Relaxed surfaces of Ta5Ge3 (I4/mcm)

Miller indices refer to the conventional cell with roughly a = 6.6 Å, c = 12.0 Å. A slab's termination, or an adsorbate's site, needn't be the most stable one. Unless it was free, the lattice is the bulk crystal's, which may come from another functional.

A (112) slab (18 Ge and 30 Ta atoms), relaxed in RPBE with the first 16 atoms held:
48
Lattice="7.7135 0 0 0 9.4745 0 0 0 25.1379" pbc="T T F"
Ge 2.402 0 11.233
Ge 2.402 4.737 11.233
Ge 6.259 5.811 11.233
Ta 0.962 7.106 11.189
Ge 6.259 8.401 11.233
Ta 3.842 7.106 11.276
Ge 5.464 2.369 12.254
Ta 0.029 0.85 12.387
Ta 0.029 3.888 12.387
Ta 2.798 2.369 12.617
Ta 4.804 0 13.102
Ta 4.804 4.737 13.102
Ta 6.81 7.106 13.586
Ta 1.865 5.587 13.816
Ta 1.865 8.625 13.816
Ge 4.145 7.106 13.949
Ge 1.488 1.075 7.297
Ge 1.488 3.662 7.297
Ge 5.37 0.035 7.583
Ge 5.37 4.702 7.583
Ta 3.888 2.369 7.801
Ta 6.796 2.369 7.803
Ge 0.754 7.106 8.293
Ta 2.905 5.548 8.705
Ta 2.905 8.664 8.705
Ta 5.613 7.106 8.888
Ta 7.692 4.751 9.27
Ta 7.692 9.46 9.27
Ta 1.975 2.369 9.835
Ta 4.749 0.866 10.146
Ta 4.749 3.871 10.146
Ge 7.083 2.369 10.292
Ta 5.764 2.369 14.886
Ge 7.253 4.741 14.921
Ge 7.253 9.471 14.921
Ge 3.33 1.061 14.994
Ge 3.33 3.676 14.994
Ta 0.968 2.369 15.112
Ta 4.913 5.535 16.006
Ta 4.913 8.677 16.006
Ta 7.685 7.106 16.268
Ge 2.718 7.106 16.639
Ta 1.752 0.066 16.781
Ta 1.752 4.672 16.781
Ta 4.114 2.369 17.231
Ta 6.702 0.987 17.315
Ta 6.702 3.75 17.315
Ge 1.333 2.369 18.045

A (112) slab (18 Ge and 30 Ta atoms), relaxed in RPBE with the first 23 atoms held:
48
Lattice="7.7135 0 0 0 9.4745 0 0 0 25.1379" pbc="T T F"
Ge 1.333 2.369 5.843
Ta 6.702 0.987 6.572
Ta 6.702 3.75 6.572
Ta 4.114 2.369 6.657
Ta 1.752 0.066 7.107
Ta 1.752 4.672 7.107
Ge 2.718 7.106 7.249
Ta 7.685 7.106 7.62
Ta 4.913 5.535 7.882
Ta 4.913 8.677 7.882
Ta 0.968 2.369 8.776
Ge 3.33 1.061 8.894
Ge 3.33 3.676 8.894
Ta 5.764 2.369 9.002
Ge 7.253 4.741 8.967
Ge 7.253 9.471 8.967
Ge 4.145 7.106 9.939
Ta 1.865 5.587 10.072
Ta 1.865 8.625 10.072
Ta 6.81 7.106 10.302
Ta 4.804 0 10.786
Ta 4.804 4.737 10.786
Ta 2.798 2.369 11.27
Ta 0.022 0.826 11.509
Ta 0.022 3.911 11.509
Ge 5.461 2.369 11.628
Ta 3.836 7.106 12.62
Ge 2.373 4.742 12.652
Ge 6.276 5.815 12.698
Ge 6.276 8.397 12.698
Ge 2.373 9.47 12.652
Ta 0.956 7.106 12.835
Ge 7.078 2.369 13.598
Ta 4.735 0.864 13.74
Ta 4.735 3.873 13.74
Ta 1.974 2.369 14.057
Ta 7.694 4.75 14.646
Ta 7.694 9.462 14.646
Ta 5.605 7.106 15.027
Ta 2.902 5.549 15.19
Ta 2.902 8.663 15.19
Ge 0.753 7.106 15.674
Ta 3.882 2.369 16.096
Ta 6.795 2.369 16.09
Ge 5.363 0.041 16.31
Ge 5.363 4.696 16.31
Ge 1.489 1.078 16.603
Ge 1.489 3.659 16.603

A (112) slab with H added as an adsorbate (18 Ge, 1 H and 30 Ta atoms), relaxed in RPBE with the first 26 atoms held:
49
Lattice="7.7135 0 0 0 9.4745 0 0 0 25.1379" pbc="T T F"
Ge 1.488 1.075 6.047
Ge 1.488 3.662 6.047
Ge 5.37 0.035 6.333
Ge 5.37 4.702 6.333
Ta 3.888 2.369 6.551
Ta 6.796 2.369 6.553
Ge 0.754 7.106 7.043
Ta 2.905 5.548 7.455
Ta 2.905 8.664 7.455
Ta 5.613 7.106 7.638
Ta 7.692 4.751 8.02
Ta 7.692 9.46 8.02
Ta 1.975 2.369 8.585
Ta 4.749 0.866 8.896
Ta 4.749 3.871 8.896
Ge 7.083 2.369 9.042
Ta 0.962 7.106 9.939
Ge 2.402 0 9.983
Ge 2.402 4.737 9.983
Ge 6.259 5.811 9.983
Ta 3.842 7.106 10.026
Ge 6.259 8.401 9.983
Ge 5.464 2.369 11.004
Ta 0.029 0.85 11.137
Ta 0.029 3.888 11.137
Ta 2.798 2.369 11.367
Ta 4.787 4.747 11.849
Ta 4.787 9.463 11.848
Ta 6.795 7.099 12.337
Ta 1.872 5.61 12.6
Ta 1.868 8.599 12.592
Ge 4.08 7.106 12.782
Ta 5.765 2.368 13.641
Ge 7.226 9.467 13.646
Ge 3.324 1.071 13.723
Ge 3.333 3.676 13.749
Ge 7.253 4.743 13.671
Ta 0.965 2.363 13.871
Ta 4.924 5.528 14.778
Ta 4.88 8.705 14.783
Ta 7.69 7.107 15.053
Ge 2.736 7.092 15.432
Ta 1.767 0.064 15.546
Ta 1.753 4.669 15.536
Ta 4.092 2.331 15.977
Ta 6.716 0.98 16.073
Ta 6.697 3.73 16.063
H 0.219 8.696 16.405
Ge 1.33 2.375 16.813

A (112) slab with H added as an adsorbate (18 Ge, 1 H and 30 Ta atoms), relaxed in RPBE with the first 26 atoms held:
49
Lattice="7.7135 0 0 0 9.4745 0 0 0 25.1379" pbc="T T F"
Ge 1.488 1.075 6.047
Ge 1.488 3.662 6.047
Ge 5.37 0.035 6.333
Ge 5.37 4.702 6.333
Ta 3.888 2.369 6.551
Ta 6.796 2.369 6.553
Ge 0.754 7.106 7.043
Ta 2.905 5.548 7.455
Ta 2.905 8.664 7.455
Ta 5.613 7.106 7.638
Ta 7.692 4.751 8.02
Ta 7.692 9.46 8.02
Ta 1.975 2.369 8.585
Ta 4.749 0.866 8.896
Ta 4.749 3.871 8.896
Ge 7.083 2.369 9.042
Ta 0.962 7.106 9.939
Ge 2.402 0 9.983
Ge 2.402 4.737 9.983
Ge 6.259 5.811 9.983
Ta 3.842 7.106 10.026
Ge 6.259 8.401 9.983
Ge 5.464 2.369 11.004
Ta 0.029 0.85 11.137
Ta 0.029 3.888 11.137
Ta 2.798 2.369 11.367
Ta 4.79 4.747 11.848
Ta 4.79 9.464 11.848
Ta 6.79 7.106 12.338
Ta 1.868 5.612 12.594
Ta 1.868 8.6 12.594
Ge 4.076 7.106 12.781
Ta 5.755 2.369 13.639
Ge 3.328 1.056 13.736
Ge 3.328 3.681 13.736
Ge 7.242 4.743 13.664
Ge 7.242 9.468 13.664
Ta 0.964 2.369 13.863
Ta 4.903 5.538 14.782
Ta 4.903 8.674 14.782
Ta 7.654 7.106 15.042
Ge 2.694 7.106 15.445
Ta 1.746 0.075 15.532
Ta 1.746 4.663 15.532
Ta 4.02 2.369 15.978
Ta 6.697 0.961 16.072
Ta 6.697 3.777 16.072
Ge 1.296 2.369 16.817
H 5.676 2.369 17.171

A (213) slab (48 Ge and 80 Ta atoms), relaxed in RPBE:
128
Lattice="14.9806 0 0 -2.9961 15.1332 0 0 0 24.5415" pbc="T T F"
Ta 12.019 14.782 7.669
Ge 7.113 0.728 8.103
Ge 10.689 0.672 8.058
Ge 9.248 8.216 8.094
Ge 5.602 8.291 8.112
Ge 7.482 11.784 8.149
Ge 2.03 1.229 8.155
Ge 8.955 4.215 8.154
Ge 0.391 8.625 8.428
Ge 13.15 1.191 8.538
Ta 4.617 5.823 8.517
Ta 3.158 13.364 8.503
Ta 0.052 3.097 8.574
Ge 11.759 8.708 8.557
Ta -1.437 10.752 8.583
Ta 4.555 0.704 8.742
Ta 1.166 6.006 8.723
Ta 3.023 8.299 8.731
Ta -0.476 13.633 8.715
Ta 11.404 3.256 8.892
Ta 6.464 3.458 8.867
Ta 10.819 6.097 8.937
Ta 9.925 10.779 8.892
Ta 4.976 11.007 8.869
Ta 9.361 13.667 8.881
Ge 13.43 5.165 9.022
Ta 7.439 6.427 9.041
Ta 5.954 13.989 9.025
Ge 11.874 12.654 9.226
Ta 2.912 3.637 9.282
Ta 1.434 11.174 9.279
Ta 8.961 1.836 9.747
Ta 7.467 9.4 9.729
Ta 0.001 0 10.395
Ta 13.454 7.557 10.383
Ge 1.506 13.561 10.592
Ge 4.769 2.389 10.701
Ge 3.013 5.989 10.653
Ge 3.294 9.962 10.721
Ge 1.124 2.425 10.819
Ge -0.387 9.997 10.812
Ta 7.535 12.429 10.845
Ta 6.507 0.32 10.898
Ta 11.496 0.283 10.874
Ta 9.014 4.84 10.851
Ta 5.012 7.886 10.917
Ta 9.983 7.855 10.887
Ta 13.467 2.678 10.952
Ta 11.962 10.223 10.976
Ta 4.034 12.611 11.147
Ta 5.517 5.033 11.155
Ta 0.438 5.1 11.198
Ta -1.044 12.671 11.231
Ta 2.924 0.52 11.291
Ge 10.855 2.805 11.312
Ta 1.424 8.09 11.256
Ge 9.332 10.374 11.323
Ge 7.231 2.923 11.404
Ge 5.759 10.49 11.414
Ta 11.952 5.361 11.501
Ta 10.442 12.909 11.566
Ge 5.98 14.501 11.733
Ge 7.471 6.919 11.757
Ta 2.997 3.552 12.283
Ta 1.497 11.132 12.258
Ge 13.495 0.184 12.808
Ge 12.004 7.766 12.784
Ta 9.033 1.776 12.975
Ta 7.523 9.324 13.041
Ge 13.716 4.195 13.127
Ge 12.244 11.762 13.138
Ge 10.142 4.311 13.219
Ge 8.62 11.88 13.23
Ta 5.538 2.014 13.311
Ta 3.07 6.595 13.286
Ta 4.056 9.585 13.343
Ta 1.57 14.165 13.251
Ta 0.461 2.074 13.395
Ta -1.023 9.652 13.386
Ta 7.512 4.462 13.565
Ta -0.518 6.799 13.625
Ta 6.007 12.006 13.59
Ta -2.013 14.365 13.644
Ta 11.939 2.256 13.697
Ge 4.881 4.688 13.73
Ta 9.491 6.83 13.655
Ta 10.46 9.844 13.69
Ge 3.37 12.26 13.722
Ta 7.979 14.402 13.667
Ge 1.2 4.723 13.821
Ge -0.275 12.296 13.841
Ge 2.988 1.124 13.95
Ge 1.481 8.695 13.889
Ta 4.493 14.685 14.146
Ta 6.021 7.128 14.158
Ta 12.008 5.284 14.812
Ta 10.513 12.849 14.794
Ge 7.601 2.031 15.316
Ta 3.06 3.511 15.263
Ta 1.582 11.047 15.26
Ta 13.521 0.696 15.516
Ta 12.036 8.258 15.5
Ge 6.045 9.519 15.52
Ta 9.55 3.906 15.65
Ta 8.656 8.588 15.605
Ta 8.071 11.429 15.649
Ta 10.114 1.018 15.661
Ta -0.482 3.678 15.672
Ta -1.97 11.227 15.674
Ta 4.971 1.052 15.827
Ta 1.472 6.386 15.81
Ta 3.328 8.679 15.818
Ta -0.061 13.981 15.8
Ta 1.336 1.321 16.039
Ta 5.931 3.933 15.959
Ge 7.716 5.976 15.984
Ta -0.123 8.861 16.025
Ta 4.442 11.588 15.968
Ge 6.325 13.493 16.004
Ge 4.104 6.06 16.113
Ge 11.993 2.901 16.392
Ge -1.107 6.394 16.43
Ge 10.226 6.469 16.447
Ge 10.52 10.47 16.387
Ge 2.464 13.455 16.387
Ge -2.619 13.957 16.438
Ge 8.785 14.013 16.484
Ta 4.459 15.036 16.872

A (213) slab with H added as an adsorbate (48 Ge, 1 H and 80 Ta atoms), relaxed in RPBE with the first 65 atoms held:
129
Lattice="14.9806 0 0 -2.9961 15.1332 0 0 0 24.5415" pbc="T T F"
Ta 12.019 14.782 6.419
Ge 10.689 0.672 6.808
Ge 9.248 8.216 6.844
Ge 7.113 0.728 6.853
Ge 2.03 1.229 6.905
Ge 8.955 4.215 6.904
Ge 5.602 8.291 6.862
Ge 7.482 11.784 6.899
Ge 0.391 8.625 7.178
Ge 13.15 1.191 7.288
Ta 0.052 3.097 7.324
Ta 4.617 5.823 7.267
Ge 11.759 8.708 7.307
Ta -1.437 10.752 7.333
Ta 3.158 13.364 7.253
Ta 4.555 0.704 7.492
Ta 1.166 6.006 7.473
Ta 3.023 8.299 7.481
Ta -0.476 13.633 7.465
Ta 11.404 3.256 7.642
Ta 6.464 3.458 7.617
Ta 9.925 10.779 7.642
Ta 4.976 11.007 7.619
Ta 9.361 13.667 7.631
Ta 10.819 6.097 7.687
Ge 13.43 5.165 7.772
Ta 7.439 6.427 7.791
Ta 5.954 13.989 7.775
Ta 2.912 3.637 8.032
Ta 1.434 11.174 8.029
Ge 11.874 12.654 7.976
Ta 8.961 1.836 8.497
Ta 7.467 9.4 8.479
Ta 0.001 0 9.145
Ta 13.454 7.557 9.133
Ge 1.506 13.561 9.342
Ge 3.013 5.989 9.403
Ge 4.769 2.389 9.451
Ge 3.294 9.962 9.471
Ta 6.507 0.32 9.648
Ta 11.496 0.283 9.624
Ge 1.124 2.425 9.569
Ta 9.014 4.84 9.601
Ta 9.983 7.855 9.637
Ge -0.387 9.997 9.562
Ta 7.535 12.429 9.595
Ta 13.467 2.678 9.702
Ta 5.012 7.886 9.667
Ta 11.962 10.223 9.726
Ta 5.517 5.033 9.905
Ta 0.438 5.1 9.948
Ta 4.034 12.611 9.897
Ta 2.924 0.52 10.041
Ta 1.424 8.09 10.006
Ta -1.044 12.671 9.981
Ge 10.855 2.805 10.062
Ge 9.332 10.374 10.073
Ge 7.231 2.923 10.154
Ge 5.759 10.49 10.164
Ta 11.952 5.361 10.251
Ta 10.442 12.909 10.316
Ge 7.471 6.919 10.507
Ge 5.98 14.501 10.483
Ta 2.997 3.552 11.033
Ta 1.497 11.132 11.008
Ge 12.004 7.763 11.536
Ge 13.493 0.183 11.558
Ta 9.032 1.776 11.725
Ta 7.524 9.323 11.79
Ge 13.716 4.195 11.878
Ge 12.242 11.762 11.887
Ge 10.14 4.31 11.969
Ta 3.063 6.592 12.036
Ge 8.62 11.879 11.981
Ta 1.575 14.168 12.001
Ta 5.536 2.015 12.062
Ta 0.459 2.071 12.145
Ta -1.022 9.648 12.14
Ta 4.057 9.597 12.095
Ta 7.51 4.463 12.316
Ta 6.007 12.003 12.34
Ta 11.939 2.255 12.447
Ta -0.509 6.801 12.377
Ta 9.488 6.828 12.403
Ta 10.462 9.843 12.438
Ta -2.013 14.367 12.395
Ta 7.978 14.4 12.417
Ge 4.879 4.684 12.476
Ge 3.371 12.264 12.475
Ge 1.197 4.714 12.563
Ge 1.492 8.706 12.633
Ge -0.28 12.302 12.584
Ge 2.99 1.126 12.7
Ta 6.017 7.124 12.898
Ta 4.494 14.686 12.897
Ta 10.514 12.851 13.546
Ta 12.007 5.283 13.56
Ta 3.05 3.514 14.014
Ta 1.566 11.065 14.007
Ge 7.6 2.033 14.063
Ta 13.522 0.694 14.265
Ta 12.041 8.261 14.252
Ge 6.045 9.511 14.266
Ta 10.113 1.016 14.408
Ta -0.478 3.687 14.422
Ta 9.55 3.905 14.401
Ta 8.657 8.587 14.353
Ta -1.969 11.229 14.421
Ta 8.065 11.426 14.397
Ta -0.057 13.979 14.548
Ta 4.97 1.05 14.581
Ta 1.466 6.371 14.57
Ta 3.332 8.714 14.601
Ta 5.934 3.932 14.706
Ge 7.714 5.975 14.735
Ta 4.436 11.571 14.72
Ta 1.34 1.316 14.79
Ge 4.114 6.054 14.832
Ta -0.13 8.859 14.768
Ge 6.318 13.486 14.754
Ge 11.996 2.9 15.142
Ge 10.517 10.472 15.135
Ge 2.468 13.458 15.141
Ge -1.114 6.381 15.178
Ge 10.226 6.469 15.195
Ge -2.616 13.955 15.192
Ge 8.781 14.014 15.229
H 1.652 8.044 15.59
Ta 4.46 15.043 15.622

A (213) slab with H added as an adsorbate (48 Ge, 1 H and 80 Ta atoms), relaxed in RPBE with the first 65 atoms held:
129
Lattice="14.9806 0 0 -2.9961 15.1332 0 0 0 24.5415" pbc="T T F"
Ta 12.019 14.782 6.419
Ge 10.689 0.672 6.808
Ge 9.248 8.216 6.844
Ge 7.113 0.728 6.853
Ge 2.03 1.229 6.905
Ge 8.955 4.215 6.904
Ge 5.602 8.291 6.862
Ge 7.482 11.784 6.899
Ge 0.391 8.625 7.178
Ge 13.15 1.191 7.288
Ta 0.052 3.097 7.324
Ta 4.617 5.823 7.267
Ge 11.759 8.708 7.307
Ta -1.437 10.752 7.333
Ta 3.158 13.364 7.253
Ta 4.555 0.704 7.492
Ta 1.166 6.006 7.473
Ta 3.023 8.299 7.481
Ta -0.476 13.633 7.465
Ta 11.404 3.256 7.642
Ta 6.464 3.458 7.617
Ta 9.925 10.779 7.642
Ta 4.976 11.007 7.619
Ta 9.361 13.667 7.631
Ta 10.819 6.097 7.687
Ge 13.43 5.165 7.772
Ta 7.439 6.427 7.791
Ta 5.954 13.989 7.775
Ta 2.912 3.637 8.032
Ta 1.434 11.174 8.029
Ge 11.874 12.654 7.976
Ta 8.961 1.836 8.497
Ta 7.467 9.4 8.479
Ta 0.001 0 9.145
Ta 13.454 7.557 9.133
Ge 1.506 13.561 9.342
Ge 3.013 5.989 9.403
Ge 4.769 2.389 9.451
Ge 3.294 9.962 9.471
Ta 6.507 0.32 9.648
Ta 11.496 0.283 9.624
Ge 1.124 2.425 9.569
Ta 9.014 4.84 9.601
Ta 9.983 7.855 9.637
Ge -0.387 9.997 9.562
Ta 7.535 12.429 9.595
Ta 13.467 2.678 9.702
Ta 5.012 7.886 9.667
Ta 11.962 10.223 9.726
Ta 5.517 5.033 9.905
Ta 0.438 5.1 9.948
Ta 4.034 12.611 9.897
Ta 2.924 0.52 10.041
Ta 1.424 8.09 10.006
Ta -1.044 12.671 9.981
Ge 10.855 2.805 10.062
Ge 9.332 10.374 10.073
Ge 7.231 2.923 10.154
Ge 5.759 10.49 10.164
Ta 11.952 5.361 10.251
Ta 10.442 12.909 10.316
Ge 7.471 6.919 10.507
Ge 5.98 14.501 10.483
Ta 2.997 3.552 11.033
Ta 1.497 11.132 11.008
Ge 12.002 7.764 11.532
Ge 13.491 0.187 11.557
Ta 9.031 1.777 11.727
Ta 7.526 9.322 11.772
Ge 13.715 4.194 11.879
Ge 12.235 11.759 11.887
Ge 10.142 4.312 11.97
Ta 3.07 6.591 12.033
Ge 8.625 11.881 11.976
Ta 1.577 14.163 12.002
Ta 5.537 2.013 12.061
Ta 0.461 2.076 12.146
Ta -1.029 9.647 12.132
Ta 4.044 9.599 12.104
Ta 7.512 4.461 12.317
Ta 6.016 12.004 12.327
Ta 11.933 2.252 12.449
Ta -0.518 6.802 12.37
Ta 9.49 6.831 12.404
Ta 10.455 9.838 12.44
Ta -2.021 14.369 12.397
Ta 7.976 14.399 12.415
Ge 4.879 4.684 12.479
Ge 3.382 12.26 12.495
Ge 1.198 4.724 12.578
Ge -0.294 12.31 12.567
Ge 2.988 1.12 12.699
Ge 1.486 8.689 12.656
Ta 6.023 7.113 12.904
Ta 4.495 14.685 12.892
Ta 10.512 12.854 13.55
Ta 12.01 5.282 13.565
Ta 3.062 3.508 14.012
Ta 1.528 11.073 13.976
Ge 7.595 2.028 14.073
Ta 12.033 8.26 14.248
Ge 6.082 9.543 14.163
Ta 13.518 0.698 14.266
Ta 10.109 1.011 14.413
Ta -0.488 3.668 14.423
Ta 9.545 3.902 14.401
Ta 8.667 8.586 14.361
Ta -1.975 11.238 14.418
Ta 8.076 11.427 14.39
Ta -0.064 13.974 14.546
Ta 4.965 1.05 14.578
Ta 1.475 6.406 14.557
Ta 3.33 8.719 14.618
Ta 5.928 3.939 14.711
Ge 7.72 5.977 14.73
Ge 6.296 13.464 14.736
Ta 1.337 1.32 14.789
Ta -0.137 8.878 14.775
Ta 4.384 11.513 14.788
Ge 4.099 6.074 14.868
Ge 11.987 2.895 15.145
Ge 10.519 10.473 15.136
Ge 2.455 13.447 15.138
Ge -1.103 6.396 15.174
Ge 10.229 6.466 15.195
Ge -2.62 13.959 15.192
Ge 8.766 14.013 15.233
Ta 4.455 15.018 15.62
H 3.856 10.075 15.951
